Relaxed point defects in LaInS3 (Pnma)

Each is one defect in a periodic cell, named by the atoms that it adds and removes. Nearby atoms may have rearranged, and its site needn't be the most stable one. Unless it was free, the lattice is the bulk crystal's, which may come from another functional.

La in place of one S atom (In16La17S47, charge +5), loosely relaxed in r2SCAN:
80
Lattice="8.0615 -8.0673 0 8.0615 8.0673 0 0 0 13.6558" pbc="T T T"
S 6.453 1.059 0.035
S 9.022 -0.926 0.152
S 9.161 3.035 0.18
S 1.361 -1.135 0.44
In 6.486 -1.703 0.51
In 13.358 -0.94 0.74
In 5.439 -5.293 0.788
In 5.149 3.258 0.76
S 2.603 2.059 0.982
S 11.672 -2.861 1.402
S 4.224 -3.122 1.463
La 3.928 -0.329 1.465
S 11.83 0.984 1.522
La 8.673 1.064 2.342
La 8.578 4.986 2.354
La 8.449 -7.146 2.469
La 8.973 -3.08 2.59
S 6.509 -1.013 2.926
S 14.471 -1.062 2.994
S 6.28 3.002 2.98
S 6.543 -5.096 3.066
S 10.559 -0.965 3.832
S 10.544 3.097 3.777
S 10.664 -5.056 3.919
S 2.625 -0.893 3.851
La 12.729 1.042 4.544
La 4.771 -3.056 4.551
La 12.79 -2.983 4.608
La 4.786 1.124 4.927
S 7.818 5.083 5.243
S 7.853 -7.079 5.295
S 7.813 -2.988 5.269
S 7.785 1.059 5.257
In 9.325 -5.008 6.022
In 9.323 -0.942 5.988
In 9.332 3.085 5.981
In 1.267 -0.994 6.054
S 5.193 -5.008 6.698
S 13.255 -0.961 6.675
S 5.248 -0.987 6.757
S 5.235 3.124 6.802
S 10.811 1.078 6.943
S 10.851 5.111 6.928
S 10.818 -2.971 6.965
S 2.766 1.042 7.042
In 6.709 -3.013 7.637
In 14.755 1.03 7.604
In 6.81 1.093 7.711
In 6.77 5.135 7.656
S 8.229 -5.004 8.347
S 8.269 -0.969 8.351
S 8.264 3.112 8.402
S 8.241 7.11 8.407
La 3.237 -0.994 9.108
La 11.318 -0.951 9.07
La 3.25 3.117 9.079
La 11.25 3.082 9.12
S 5.476 -2.958 9.825
S 13.492 1.033 9.752
S 5.47 1.057 9.84
S 5.492 5.147 9.795
S 1.416 1.014 10.571
S 9.438 -3.01 10.66
S 9.456 1.095 10.68
S 9.519 5.102 10.749
La 7.331 -0.882 11.028
La 7.135 -5.079 11.061
La 7.244 3.096 11.338
La 7.256 7.05 11.261
S 12.212 -0.812 12.027
S 4.192 3.263 11.951
S 12.308 3.071 12.097
S 4.334 -1.072 12.271
In 2.943 1.13 12.381
In 10.753 -2.725 12.703
In 10.711 1.154 12.843
In 10.749 4.957 12.932
S 15.05 0.951 13.441
S 6.768 5.123 13.497
S 7.534 -3.805 13.606

La in place of one S atom (In16La17S47, charge -1), relaxed in r2SCAN:
80
Lattice="8.0615 -8.0673 0 8.0615 8.0673 0 0 0 13.6558" pbc="T T T"
S 9.115 -0.991 0.179
S 9.144 3.031 0.179
In 5.392 -1.555 0.647
S 1.708 -0.84 0.638
S 9.797 -5.251 0.665
In 5.325 -5.208 0.734
In 13.383 -0.852 0.729
In 5.326 3.538 0.664
S 3.774 -3.362 1.584
S 11.812 -2.672 1.584
S 11.837 1.009 1.561
La 4.078 0.977 1.713
La 8.94 -3.062 2.314
La 8.52 1.016 2.273
La 8.92 5.074 2.32
La 8.483 -7.062 2.371
S 6.498 -5.033 2.984
S 14.553 -1.02 2.978
S 6.408 -0.913 3.065
S 6.399 2.926 3.068
S 10.786 -5.151 3.849
S 2.717 -0.9 3.846
S 10.568 -0.985 3.894
S 10.563 3.004 3.884
La 4.814 -3.016 4.484
La 12.875 -3.037 4.487
La 12.754 1.008 4.503
La 4.95 1.008 4.952
S 7.9 -3.062 5.203
S 7.892 5.075 5.202
S 7.907 -7.063 5.256
S 7.877 0.993 5.347
In 9.431 -5.06 5.976
In 1.364 -0.997 5.979
In 9.358 3.042 6.042
In 9.362 -1.033 6.053
S 5.233 -5.064 6.628
S 13.294 -0.993 6.627
S 5.306 -1.087 6.794
S 5.3 3.099 6.798
S 10.883 5.046 6.948
S 10.881 -3.03 6.962
S 2.839 1.007 7.036
S 10.86 1.011 7.057
In 6.803 -3.099 7.583
In 14.785 1.004 7.552
In 6.795 5.116 7.586
In 6.898 1.012 7.775
S 8.296 -5.087 8.331
S 8.294 7.09 8.336
S 8.29 -1.06 8.439
S 8.303 3.092 8.418
La 3.255 -1.054 9.103
La 11.288 -1.011 9.15
La 3.257 3.068 9.118
La 11.293 3.022 9.15
S 5.541 -3.159 9.717
S 13.546 0.999 9.729
S 5.537 5.174 9.725
S 5.501 1.007 9.821
S 9.425 -3.059 10.719
S 1.474 1.008 10.655
S 9.437 1.009 10.7
S 9.427 5.062 10.728
La 7.234 -5.086 11.168
La 7.244 7.088 11.187
La 7.205 -1.019 11.395
La 7.223 3.027 11.384
S 4.226 -1.292 11.756
S 4.234 3.307 11.782
S 12.186 -0.949 12.039
S 12.201 2.964 12.039
In 3.121 1.003 12.54
In 10.727 -2.998 12.849
In 10.652 1.013 12.886
In 10.744 5.015 12.853
S 14.961 1 13.389
S 6.576 1.06 13.426
S 7.01 -3.362 13.484
S 6.967 5.323 13.489

La in place of one S atom (In16La17S47, charge -3), loosely relaxed in r2SCAN:
80
Lattice="8.0615 -8.0673 0 8.0615 8.0673 0 0 0 13.6558" pbc="T T T"
S 9.188 -0.943 0.115
S 9.239 -5.005 0.193
S 9.148 3.076 0.214
S 1.172 -1.063 0.329
In 5.199 -0.938 0.713
In 5.193 3.101 0.742
In 13.292 -0.968 0.845
In 5.232 -5.036 0.859
S 3.779 1.052 1.507
S 3.784 -3.024 1.604
S 11.772 -2.927 1.573
S 11.785 1.045 1.588
La 8.886 -7.06 2.347
La 8.753 1.07 2.303
La 8.793 -3.017 2.363
La 8.776 5.099 2.388
S 6.65 -0.937 2.73
S 6.512 3.168 2.896
S 6.593 -5.161 2.952
S 14.55 -0.964 3.01
S 10.669 -5.037 3.767
S 2.577 -0.966 3.879
S 10.507 -0.91 3.906
S 10.622 3.108 3.9
La 4.939 -3.137 4.321
La 4.865 1.124 4.302
La 12.701 -2.891 4.45
La 12.736 1.058 4.549
S 7.926 -3.175 5.123
S 7.891 1.213 5.094
S 7.966 -7.133 5.317
S 7.944 5.154 5.309
S 5.729 -1.02 5.651
In 8.99 -0.998 5.971
In 9.578 -5.157 6.084
In 1.448 -0.962 6.135
In 9.356 3.119 6.053
S 5.072 3.292 6.523
S 5.28 -5.035 6.615
S 13.225 -0.874 6.603
S 10.75 -2.658 7.067
S 10.708 1.163 7.093
S 2.909 -2.846 7.261
S 3.088 0.603 7.43
In 14.715 1.061 7.567
In 6.668 1.413 7.569
In 6.612 5.202 7.559
In 7.796 -3.84 8.07
La 5.21 -1.235 8.124
S 8.044 -1.094 8.406
S 8.164 3.306 8.408
S 8.068 7.136 8.457
La 11.201 -4.871 8.89
La 11.131 -0.86 9.128
La 11.333 3.125 9.175
S 5.336 5.165 9.722
S 13.441 1.077 9.752
S 5.724 -3.331 9.854
La 2.515 -0.574 9.981
S 5.335 1.071 10.03
S 8.976 -6.48 10.222
S 9.389 -2.962 10.68
S 9.37 1.119 10.669
S 9.274 5.097 10.848
La 14.998 -0.955 11.325
La 7.08 3.084 11.324
La 7.246 -0.988 11.399
La 7.145 -4.992 11.61
S 4.34 -1.423 12.03
S 4.153 3.295 12.03
S 12.16 -0.896 12.078
S 12.149 3.001 12.137
In 2.632 1.142 12.659
In 10.669 -2.941 12.836
In 10.622 1.066 12.849
In 10.648 5.014 12.953
S 6.74 1.099 13.441
S 14.828 0.974 13.547
S 6.708 5.121 13.488
S 6.813 -3.015 13.637

La in place of one S atom (In16La17S47, charge +2, atomic moments summing to 0.6 μB), loosely relaxed in r2SCAN:
80
Lattice="8.0615 -8.0673 0 8.0615 8.0673 0 0 0 13.6558" pbc="T T T"
S 6.376 0.927 0.021
S 9.12 -0.975 0.195
S 9.093 2.985 0.199
S 1.645 -0.843 0.545
S 9.752 -5.239 0.58
In 5.586 -1.597 0.642
In 5.343 -5.199 0.735
In 13.399 -0.839 0.734
In 5.476 3.577 0.681
S 3.854 -3.233 1.523
S 11.878 -2.757 1.536
S 11.849 1.022 1.551
La 3.995 1.004 1.658
La 8.966 -3.088 2.35
La 8.581 1.006 2.347
La 8.44 -7.055 2.371
La 8.911 5.102 2.353
S 6.51 -5.01 2.979
S 14.575 -1.037 2.974
S 6.326 -0.926 3.004
S 6.353 2.936 3.04
S 10.777 -5.172 3.817
S 2.691 -0.872 3.807
S 10.574 3.023 3.845
S 10.574 -0.992 3.852
La 4.781 -3.016 4.521
La 12.86 -3.031 4.52
La 12.754 1.004 4.506
La 4.912 1.01 4.965
S 7.885 -3.053 5.199
S 7.886 5.069 5.206
S 7.897 -7.054 5.257
S 7.859 0.997 5.322
In 9.416 -5.055 5.97
In 1.354 -0.99 5.974
In 9.361 -1.037 6.02
In 9.358 3.048 6.018
S 5.222 -5.055 6.644
S 13.285 -0.997 6.647
S 5.302 -1.076 6.811
S 5.303 3.086 6.815
S 10.88 -3.041 6.94
S 10.876 5.063 6.944
S 2.829 1.006 7.049
S 10.852 1.014 6.992
In 6.788 -3.095 7.601
In 14.785 1.005 7.561
In 6.791 5.11 7.608
In 6.889 1.005 7.775
S 8.284 -5.071 8.332
S 8.285 7.083 8.337
S 8.305 -1.065 8.417
S 8.301 3.078 8.417
La 3.278 -1.038 9.131
La 11.304 -1 9.124
La 11.297 3.016 9.126
La 3.276 3.054 9.123
S 13.535 1.008 9.737
S 5.519 -3.105 9.76
S 5.52 5.131 9.759
S 5.522 0.996 9.864
S 1.473 0.998 10.605
S 9.463 -3.076 10.715
S 9.397 1.011 10.72
S 9.452 5.077 10.722
La 7.222 -5.08 11.134
La 7.227 7.082 11.163
La 7.274 -1.051 11.298
La 7.243 3.057 11.315
S 4.274 3.239 11.913
S 4.278 -1.252 11.98
S 12.204 -0.942 12.045
S 12.199 2.964 12.053
In 2.97 1.016 12.519
In 10.76 -2.961 12.832
In 10.731 4.968 12.847
In 10.652 1.009 12.887
S 14.979 1.011 13.368
S 7.078 -3.352 13.47
S 7.013 5.328 13.483

La in place of one S atom (In16La17S47, charge +4, atomic moments summing to 0.6 μB), relaxed in r2SCAN:
80
Lattice="8.0615 -8.0673 0 8.0615 8.0673 0 0 0 13.6558" pbc="T T T"
S 8.951 -0.934 0.15
S 9.203 3.074 0.158
S 8.385 -4.323 0.267
In 6.712 -2.447 0.428
S 1.44 -1.081 0.429
In 13.32 -1.018 0.734
In 5.217 3.272 0.709
In 13.306 2.547 0.892
La 4.297 -0.487 1.219
S 2.957 1.898 1.152
S 4.222 -3.262 1.403
S 11.734 -2.889 1.492
S 11.675 0.833 1.548
La 8.609 1.087 2.282
La 8.626 5.054 2.345
La 8.566 -7.024 2.362
La 9.078 -2.988 2.758
S 6.644 -1.192 2.769
S 14.521 -0.984 2.957
S 6.339 3.023 2.957
S 6.468 -5.1 3.058
S 2.725 -0.885 3.75
S 10.551 3.113 3.775
S 10.598 -0.909 3.934
S 10.671 -5.023 3.983
La 4.766 -3.032 4.549
La 12.841 -2.941 4.573
La 12.754 1.058 4.573
La 4.742 1.136 4.863
S 7.76 1.045 5.208
S 7.83 5.126 5.218
S 7.873 -7.052 5.253
S 7.777 -2.987 5.336
In 1.316 -0.956 5.977
In 9.312 3.093 5.956
In 9.306 -4.998 6.072
In 9.286 -0.913 6.053
S 5.184 -4.989 6.707
S 5.212 -0.946 6.748
S 13.248 -0.936 6.689
S 5.209 3.157 6.758
S 10.841 5.135 6.919
S 10.799 -2.932 7.001
S 2.759 1.078 7.041
S 10.792 1.103 6.961
In 14.752 1.046 7.607
In 6.756 5.163 7.637
In 6.687 -2.961 7.687
In 6.753 1.128 7.676
S 8.186 -4.986 8.384
S 8.199 -0.9 8.393
S 8.239 3.136 8.356
S 8.246 7.141 8.371
La 3.199 -0.941 9.126
La 11.249 -0.913 9.118
La 11.243 3.104 9.108
La 3.197 3.163 9.108
S 5.425 -2.941 9.843
S 13.489 1.064 9.776
S 5.413 1.166 9.809
S 5.461 5.162 9.778
S 1.297 1.081 10.632
S 9.293 -2.904 10.667
S 9.424 1.151 10.667
S 9.481 5.111 10.703
La 7.159 -5.005 11.149
La 7.156 -0.762 11.166
La 7.168 7.089 11.209
La 7.217 3.141 11.335
S 4.182 -0.964 12.048
S 4.018 3.332 11.963
S 12.111 -0.902 12.055
S 12.35 3.082 12.134
In 2.826 1.159 12.46
In 10.518 -2.812 12.828
In 10.685 1.12 12.8
In 10.739 4.999 12.859
S 14.933 0.917 13.465
S 6.488 1.179 13.547
S 6.801 5.157 13.461

In in place of one S atom (In17La16S47, charge +1, atomic moments summing to 1.2 μB), loosely relaxed in r2SCAN:
80
Lattice="8.0615 -8.0673 0 8.0615 8.0673 0 0 0 13.6558" pbc="T T T"
S 9.259 -5.035 0.159
S 1.197 -1.011 0.157
S 9.27 -0.999 0.155
S 9.27 3.017 0.153
In 5.328 -5.045 0.82
In 5.338 -1.031 0.783
In 13.39 -1.005 0.82
In 5.336 3.047 0.785
S 3.83 1.008 1.539
S 3.839 -3.033 1.586
S 11.903 -3.015 1.588
S 11.891 1.008 1.589
La 8.791 -7.059 2.346
La 8.827 -3.03 2.294
La 8.887 1.01 2.306
La 8.827 5.05 2.291
S 6.631 -1.03 2.925
S 6.635 3.049 2.923
S 6.58 -5.032 2.991
S 14.636 -1.018 2.996
S 10.575 -5.017 3.787
S 2.519 -1.038 3.789
S 10.625 -1.019 3.887
S 10.618 3.034 3.883
La 4.989 1.013 4.219
La 4.721 -3.025 4.535
La 12.785 -3.045 4.535
La 12.881 1.015 4.517
S 7.873 1.008 5.241
S 7.875 -7.058 5.288
S 7.777 -2.943 5.298
S 7.777 4.96 5.299
In 9.309 -4.88 5.966
In 1.245 -1.163 5.962
In 9.364 -0.975 6.057
In 9.364 2.994 6.056
S 5.036 -0.804 6.562
S 5.033 2.806 6.567
S 5.251 -5.035 6.701
S 13.313 -1.017 6.695
S 10.856 -2.966 7.019
In 2.922 1.009 6.978
S 10.874 1.011 7.002
S 10.852 4.988 7.019
In 6.675 1.007 7.609
In 14.825 1.01 7.642
In 6.788 -3.101 7.69
In 6.794 5.126 7.694
S 8.154 -1.002 8.39
S 8.151 3.02 8.388
S 8.277 -5.078 8.458
S 8.278 7.099 8.462
La 11.323 -0.978 9.16
La 11.323 2.999 9.158
La 3.211 -1.101 9.348
La 3.213 3.12 9.349
S 5.478 -3.031 9.796
S 5.446 1.009 9.804
S 13.546 1.011 9.801
S 5.478 5.049 9.797
S 9.491 -2.987 10.719
S 1.443 1.008 10.736
S 9.518 1.007 10.683
S 9.492 4.999 10.717
La 7.274 -0.993 11.346
La 7.276 3.004 11.346
La 7.268 -5.05 11.373
La 7.268 7.062 11.372
S 4.208 -1.028 12.109
S 12.285 -1.009 12.09
S 4.207 3.042 12.109
S 12.283 3.022 12.091
In 10.794 1.007 12.849
In 10.772 -3.001 12.881
In 2.697 1.007 12.879
In 10.773 5.018 12.88
S 6.842 -3.028 13.498
S 6.84 1.005 13.497
S 14.901 1.005 13.534
S 6.843 5.039 13.499

In in place of one S atom (In17La16S47, charge +3), loosely relaxed in r2SCAN:
80
Lattice="8.0615 -8.0673 0 8.0615 8.0673 0 0 0 13.6558" pbc="T T T"
S 1.219 -1.01 0.149
S 9.285 -1.003 0.14
S 9.287 3.017 0.135
S 9.278 -5.043 0.152
In 5.342 -5.038 0.841
In 5.36 -1.028 0.766
In 13.402 -1.019 0.842
In 5.361 3.04 0.766
S 3.833 1.008 1.515
S 11.908 -3.058 1.603
S 3.844 -3 1.599
S 11.911 1.007 1.585
La 8.79 -7.059 2.32
La 8.844 -3.041 2.261
La 8.936 1.01 2.278
La 8.847 5.049 2.261
S 6.698 -1.051 2.876
S 6.694 3.063 2.88
S 6.605 -5.037 3.014
S 14.671 -1.015 3.011
S 10.635 -1.029 3.872
S 2.545 -0.943 3.933
S 10.639 3.038 3.874
S 10.62 -5.132 3.953
La 5.151 1.002 4.087
La 4.718 -3.028 4.51
La 12.783 -3.02 4.513
La 12.88 0.999 4.504
S 7.925 1.006 5.231
S 7.976 -7.059 5.33
S 7.723 -2.847 5.287
S 7.72 4.858 5.292
In 9.167 -4.77 5.946
In 9.168 6.786 5.938
In 9.412 -0.961 6.059
In 9.411 2.976 6.06
S 5.051 -0.774 6.488
S 5.055 2.783 6.484
S 5.268 -5.027 6.695
S 13.33 -1.028 6.7
In 3.169 1.013 6.812
S 10.853 -3.014 7.004
S 10.909 1.01 7.01
S 10.851 5.032 7.002
In 6.714 1.008 7.582
In 14.816 1.009 7.632
In 6.791 -3.112 7.714
In 6.797 5.13 7.718
S 8.349 -5.094 8.373
S 8.144 -1.005 8.378
S 8.146 3.02 8.381
S 8.353 7.116 8.368
La 11.34 -0.974 9.17
La 11.339 2.993 9.168
La 3.197 -1.112 9.368
La 3.197 3.13 9.372
S 5.334 1.006 9.699
S 5.477 -3.035 9.805
S 13.588 1.007 9.809
S 5.479 5.051 9.806
S 9.509 -2.99 10.702
S 1.45 1.006 10.692
S 9.535 1.005 10.66
S 9.509 5.003 10.702
La 7.291 -1.006 11.341
La 7.298 3.017 11.342
La 7.278 -5.051 11.4
La 7.277 7.061 11.399
S 4.222 -1.029 12.1
S 12.306 -1.016 12.104
S 4.219 3.039 12.102
S 12.307 3.022 12.102
In 2.702 1.005 12.847
In 10.81 1.003 12.832
In 10.78 -2.999 12.879
In 10.785 5.01 12.875
S 6.857 -3.035 13.498
S 6.846 1.004 13.451
S 14.912 1.004 13.531
S 6.858 5.047 13.499

In in place of one S atom (In17La16S47, charge -1), relaxed in r2SCAN:
80
Lattice="8.0615 -8.0673 0 8.0615 8.0673 0 0 0 13.6558" pbc="T T T"
S 9.261 -5.03 0.162
S 1.201 -1.021 0.164
S 9.282 -0.993 0.159
S 9.282 3.007 0.158
In 5.345 -5.048 0.792
In 5.358 -1.036 0.777
In 13.405 -1.005 0.793
In 5.357 3.05 0.78
S 3.864 1.007 1.52
S 3.861 -3.057 1.554
S 11.922 -2.992 1.554
S 11.898 1.007 1.568
La 8.852 -3.037 2.297
La 8.883 1.007 2.309
La 8.849 5.048 2.297
La 8.804 -7.059 2.363
S 6.628 -1.029 2.937
S 6.626 3.04 2.94
S 6.583 -5.009 2.961
S 14.648 -1.048 2.961
S 10.628 -4.989 3.671
S 2.564 -1.067 3.671
S 10.634 -1.016 3.863
S 10.634 3.027 3.864
La 4.927 1.001 4.269
La 4.758 -3.031 4.536
La 12.821 -3.025 4.54
La 12.925 1.004 4.511
S 7.781 -7.059 5.19
S 7.881 1.005 5.227
S 7.857 -3.001 5.293
S 7.854 5.012 5.297
In 9.457 -4.964 5.93
In 1.398 -1.085 5.929
In 9.38 -0.983 6.041
In 9.377 2.996 6.04
S 5.076 -0.848 6.562
S 5.068 2.842 6.561
S 5.289 -5.052 6.679
S 13.355 -1.004 6.682
S 10.891 -2.901 7.019
S 10.889 1.009 6.983
S 10.884 4.917 7.02
In 2.72 1.012 7.148
In 6.655 1.005 7.601
In 14.903 1.008 7.616
In 6.832 -3.121 7.67
In 6.843 5.143 7.678
S 8.174 -0.991 8.369
S 8.171 3.006 8.37
S 8.251 -5.074 8.551
S 8.255 7.092 8.558
La 11.358 -0.991 9.122
La 11.354 3.007 9.123
La 3.211 -1.126 9.303
La 3.216 3.14 9.307
S 5.504 -3.02 9.778
S 5.491 1.008 9.827
S 13.544 1.01 9.762
S 5.505 5.039 9.78
S 9.488 -2.967 10.721
S 9.53 1.006 10.67
S 9.489 4.973 10.722
S 1.446 1.006 10.763
La 7.285 -5.053 11.345
La 7.279 -0.99 11.312
La 7.277 2.997 11.317
La 7.284 7.063 11.347
S 4.21 -1.027 12.105
S 12.292 -1.01 12.069
S 4.21 3.039 12.106
S 12.292 3.02 12.073
In 10.799 1.005 12.836
In 10.773 -3.004 12.868
In 2.692 1.007 12.886
In 10.775 5.019 12.869
S 6.856 -3.017 13.477
S 6.854 1.002 13.488
S 14.908 1.001 13.531
S 6.858 5.025 13.48

In in place of one S atom (In17La16S47, charge -3), relaxed in r2SCAN:
80
Lattice="8.0615 -8.0673 0 8.0615 8.0673 0 0 0 13.6558" pbc="T T T"
S 9.267 -1.007 0.146
S 9.27 3.009 0.144
S 9.196 -4.903 0.199
S 9.196 6.909 0.205
In 5.279 -5.074 0.808
In 5.312 -1.094 0.837
In 13.341 -0.996 0.807
In 5.31 3.091 0.834
S 3.77 -3.18 1.612
S 11.834 -2.889 1.61
S 11.866 1 1.588
In 3.77 0.999 1.672
La 8.688 -7.065 2.259
La 8.83 -3.005 2.324
La 8.762 1 2.298
La 8.83 5.008 2.321
S 6.559 -5.032 2.972
S 6.732 -1.044 3.041
S 14.621 -1.031 2.973
S 6.732 3.04 3.04
S 10.663 -5.074 3.86
S 2.597 -0.999 3.867
S 10.634 -0.997 3.911
S 10.632 2.99 3.909
La 12.875 -3.055 4.488
La 4.811 -3.017 4.488
La 12.836 0.999 4.525
La 4.848 0.993 4.659
S 7.888 -7.069 5.24
S 7.892 -3.068 5.272
S 7.886 0.993 5.303
S 7.88 5.054 5.268
In 9.403 -5.06 6.024
In 1.331 -1.014 6.024
In 9.37 3.025 6.048
In 9.373 -1.03 6.051
S 5.265 -5.067 6.644
S 13.328 -0.997 6.648
S 5.266 -1.058 6.701
S 5.271 3.056 6.696
S 10.899 -3.004 7.019
S 2.841 0.998 6.991
S 10.887 1.003 7.033
S 10.892 5.007 7.01
In 6.78 -3.071 7.616
In 14.841 1.002 7.614
In 6.788 5.072 7.621
In 6.794 0.999 7.654
S 8.285 -5.06 8.407
S 8.264 -1.027 8.404
S 8.269 3.024 8.404
S 8.292 7.076 8.411
La 3.266 3.044 9.148
La 3.267 -1.032 9.154
La 11.336 -0.999 9.159
La 11.334 3.004 9.161
S 5.525 -3.103 9.759
S 5.491 1.005 9.767
S 13.592 1 9.787
S 5.521 5.099 9.756
S 9.554 0.999 10.649
S 9.494 -3.004 10.693
S 1.407 0.995 10.725
S 9.496 5.002 10.693
La 7.307 -5.033 11.366
La 7.256 -1.008 11.351
La 7.252 3.009 11.354
La 7.314 7.031 11.372
S 4.187 -1.113 11.873
S 4.187 3.119 11.872
S 12.281 -0.997 12.071
S 12.281 2.996 12.071
In 2.81 1.008 12.803
In 10.744 1.001 12.849
In 10.791 -3.057 12.855
In 10.794 5.064 12.856
S 6.872 1.001 13.291
S 6.752 -3.008 13.492
S 14.891 0.997 13.505
S 6.758 5.003 13.498

In in place of one S atom (In17La16S47, charge +2, atomic moments summing to 0.5 μB), loosely relaxed in r2SCAN:
80
Lattice="8.0615 -8.0673 0 8.0615 8.0673 0 0 0 13.6558" pbc="T T T"
S 9.27 -0.998 0.149
S 9.257 -5.035 0.161
S 1.193 -1.011 0.151
S 9.267 3.015 0.151
In 5.321 -5.039 0.836
In 5.344 -1.027 0.796
In 13.381 -1.015 0.839
In 5.343 3.042 0.797
S 3.808 1.01 1.531
S 3.827 -3.019 1.587
S 11.888 -3.036 1.593
S 11.881 1.008 1.585
La 8.767 -7.064 2.317
La 8.81 -3.025 2.278
La 8.875 1.004 2.305
La 8.806 5.048 2.276
S 6.633 -1.037 2.93
S 6.631 3.052 2.935
S 6.574 -5.031 3.01
S 14.633 -1.018 3.012
S 10.543 -5.038 3.849
S 2.48 -1.036 3.826
S 10.61 -1.018 3.876
S 10.606 3.03 3.873
La 5 1 4.183
La 4.699 -3.031 4.525
La 12.766 -3.029 4.533
La 12.858 1.003 4.511
S 7.894 -7.056 5.291
S 7.711 -2.874 5.3
S 7.868 1.009 5.257
S 7.708 4.902 5.316
In 9.183 -4.821 5.918
In 9.204 6.863 5.914
In 9.379 -0.963 6.055
In 9.374 2.989 6.055
S 5.048 -0.812 6.601
S 5.025 2.786 6.588
S 5.249 -5.026 6.705
S 13.311 -1.023 6.713
In 3.153 0.998 6.876
S 10.839 -3.017 6.987
S 10.882 1.013 7.014
S 10.834 5.04 6.987
In 6.708 1.006 7.634
In 14.81 1.013 7.637
In 6.789 -3.107 7.717
In 6.82 5.16 7.735
S 8.358 -5.106 8.356
S 8.17 -1.016 8.388
S 8.16 3.036 8.385
S 8.361 7.141 8.37
La 11.324 -0.993 9.162
La 11.328 3.014 9.16
La 3.238 -1.084 9.384
La 3.24 3.102 9.379
S 5.496 -3.043 9.825
S 5.458 1.007 9.827
S 13.575 1.011 9.81
S 5.493 5.059 9.819
S 9.499 -3.005 10.705
S 1.445 1.011 10.715
S 9.533 1.008 10.664
S 9.5 5.016 10.703
La 7.277 -5.05 11.397
La 7.297 -0.995 11.357
La 7.295 3.008 11.355
La 7.278 7.064 11.39
S 4.213 -1.025 12.126
S 12.289 -1.012 12.101
S 4.213 3.041 12.124
S 12.287 3.024 12.099
In 10.794 1.007 12.84
In 10.764 -3 12.879
In 2.681 1.01 12.87
In 10.765 5.015 12.878
S 6.84 -3.031 13.503
S 6.838 1.005 13.5
S 14.889 1.006 13.533
S 6.839 5.045 13.504

In in place of one S atom (In17La16S47, charge -2, atomic moments summing to 0.6 μB), loosely relaxed in r2SCAN:
80
Lattice="8.0615 -8.0673 0 8.0615 8.0673 0 0 0 13.6558" pbc="T T T"
S 9.255 -1.006 0.14
S 9.256 3.012 0.138
S 9.168 -4.912 0.174
S 9.168 6.916 0.18
In 5.273 -5.079 0.804
In 13.334 -0.989 0.804
In 5.315 -1.138 0.862
In 5.313 3.133 0.86
S 3.765 -3.179 1.602
S 11.827 -2.888 1.6
S 11.852 1.001 1.577
In 3.811 1 1.677
La 8.65 -7.064 2.204
La 8.827 -3.014 2.315
La 8.763 1.003 2.291
La 8.825 5.013 2.313
S 6.55 -5.045 2.972
S 6.735 -1.068 3.048
S 14.616 -1.018 2.969
S 6.733 3.064 3.051
S 10.692 -5.114 3.814
S 2.626 -0.959 3.82
S 10.639 -0.998 3.902
S 10.642 2.993 3.904
La 4.82 -3.022 4.499
La 12.886 -3.039 4.499
La 12.83 0.994 4.531
La 4.915 0.992 4.674
S 7.894 -7.07 5.238
S 7.908 -3.089 5.271
S 7.903 0.993 5.308
S 7.898 5.081 5.269
In 9.427 -5.081 5.997
In 1.357 -0.993 5.999
In 9.382 -1.044 6.042
In 9.379 3.04 6.042
S 5.26 -5.061 6.656
S 5.288 -1.06 6.712
S 13.323 -1.004 6.66
S 5.29 3.055 6.705
S 10.907 -3.031 6.999
S 2.857 1.002 6.994
S 10.888 1.003 7.025
S 10.901 5.035 6.994
In 6.792 -3.079 7.629
In 14.839 1.002 7.612
In 6.796 5.081 7.63
In 6.821 0.999 7.679
S 8.289 -5.07 8.395
S 8.28 -1.035 8.402
S 8.282 3.035 8.4
S 8.293 7.079 8.396
La 3.266 -1.024 9.172
La 11.332 -0.994 9.151
La 3.271 3.032 9.166
La 11.328 3 9.153
S 5.514 -3.084 9.769
S 5.508 1.001 9.79
S 13.585 1.002 9.786
S 5.513 5.083 9.767
S 9.495 -3.008 10.677
S 1.409 0.992 10.722
S 9.515 0.999 10.666
S 9.494 5.008 10.679
La 7.299 -5.024 11.342
La 7.302 7.023 11.347
La 7.246 -1.019 11.376
La 7.247 3.013 11.375
S 4.177 -1.096 11.924
S 4.178 3.099 11.922
S 12.272 -0.998 12.067
S 12.273 3 12.068
In 10.781 -3.052 12.838
In 2.739 1.006 12.833
In 10.741 1.001 12.842
In 10.783 5.055 12.84
S 6.82 1 13.38
S 6.757 -3.01 13.512
S 14.868 0.997 13.471
S 6.757 5.005 13.513
